Relaxed surfaces of Ir2Pt (P-3m1)

Miller indices refer to the conventional cell with roughly a = 2.7 Å, c = 13.5 Å. A slab's termination, or an adsorbate's site, needn't be the most stable one. Unless it was free, the lattice is the bulk crystal's, which may come from another functional.

A (0001) slab (4 Ir and 2 Pt atoms), relaxed in RPBE:
6
Lattice="2.7683 0 0 -1.3841 2.3974 0 0 0 25.5585" pbc="T T F"
Pt 0 1.598 7.16
Ir 0 0 9.479
Ir 1.384 0.799 11.651
Ir 0 1.598 13.908
Ir 0 0 16.08
Pt 1.384 0.799 18.398

A (0001) slab with CO added as an adsorbate (1 C, 16 Ir, 1 O and 8 Pt atoms), relaxed in RPBE with the first 16 atoms held:
26
Lattice="5.5366 0 0 -2.7683 4.7948 0 0 0 25.5585" pbc="T T F"
Pt 0 1.598 5.91
Pt 2.768 1.598 5.91
Pt -1.384 3.996 5.91
Pt 1.384 3.996 5.91
Ir 0 0 8.229
Ir 2.768 0 8.229
Ir -1.384 2.397 8.229
Ir 1.384 2.397 8.229
Ir 1.384 0.799 10.401
Ir 4.152 0.799 10.401
Ir 0 3.197 10.401
Ir 2.768 3.197 10.401
Ir 0 1.598 12.658
Ir 2.768 1.598 12.658
Ir -1.384 3.996 12.658
Ir 1.384 3.996 12.658
Ir -1.385 2.399 14.828
Ir 0.014 0.01 14.856
Ir 2.752 0.01 14.856
Ir 1.383 2.381 14.857
Pt 4.151 0.799 17.109
Pt 0 3.2 17.11
Pt 2.765 3.2 17.11
Pt 1.382 0.802 17.41
C 1.38 0.798 19.271
O 1.379 0.797 20.426

A (0001) slab with CO added as an adsorbate (1 C, 16 Ir, 1 O and 8 Pt atoms), relaxed in RPBE with the first 16 atoms held:
26
Lattice="5.5366 0 0 -2.7683 4.7948 0 0 0 25.5585" pbc="T T F"
Pt 0 1.598 5.91
Pt 2.768 1.598 5.91
Pt -1.384 3.996 5.91
Pt 1.384 3.996 5.91
Ir 0 0 8.229
Ir 2.768 0 8.229
Ir -1.384 2.397 8.229
Ir 1.384 2.397 8.229
Ir 1.384 0.799 10.401
Ir 4.152 0.799 10.401
Ir 0 3.197 10.401
Ir 2.768 3.197 10.401
Ir 0 1.598 12.658
Ir 2.768 1.598 12.658
Ir -1.384 3.996 12.658
Ir 1.384 3.996 12.658
Ir -1.385 2.399 14.84
Ir -2.767 4.793 14.84
Ir -0.002 4.794 14.835
Ir 1.363 2.385 14.89
Pt 4.174 0.812 17.124
Pt 2.735 3.177 17.119
Pt 1.386 0.791 17.304
Pt -0.006 3.202 17.304
C -0.766 4.353 18.823
O -0.786 4.341 19.999

A (0001) slab with CO added as an adsorbate (1 C, 16 Ir, 1 O and 8 Pt atoms), relaxed in RPBE with the first 16 atoms held:
26
Lattice="5.5366 0 0 -2.7683 4.7948 0 0 0 25.5585" pbc="T T F"
Pt 0 1.598 5.91
Pt 2.768 1.598 5.91
Pt -1.384 3.996 5.91
Pt 1.384 3.996 5.91
Ir 0 0 8.229
Ir 2.768 0 8.229
Ir -1.384 2.397 8.229
Ir 1.384 2.397 8.229
Ir 1.384 0.799 10.401
Ir 4.152 0.799 10.401
Ir 0 3.197 10.401
Ir 2.768 3.197 10.401
Ir 0 1.598 12.658
Ir 2.768 1.598 12.658
Ir -1.384 3.996 12.658
Ir 1.384 3.996 12.658
Ir 0 0 14.832
Ir 2.768 0.002 14.852
Ir 1.386 2.396 14.852
Ir 4.151 2.396 14.852
Pt 0 3.196 17.111
Pt 1.394 0.805 17.243
Pt 4.143 0.805 17.242
Pt 2.768 3.185 17.243
C 0 0 18.644
O 0 0 19.831
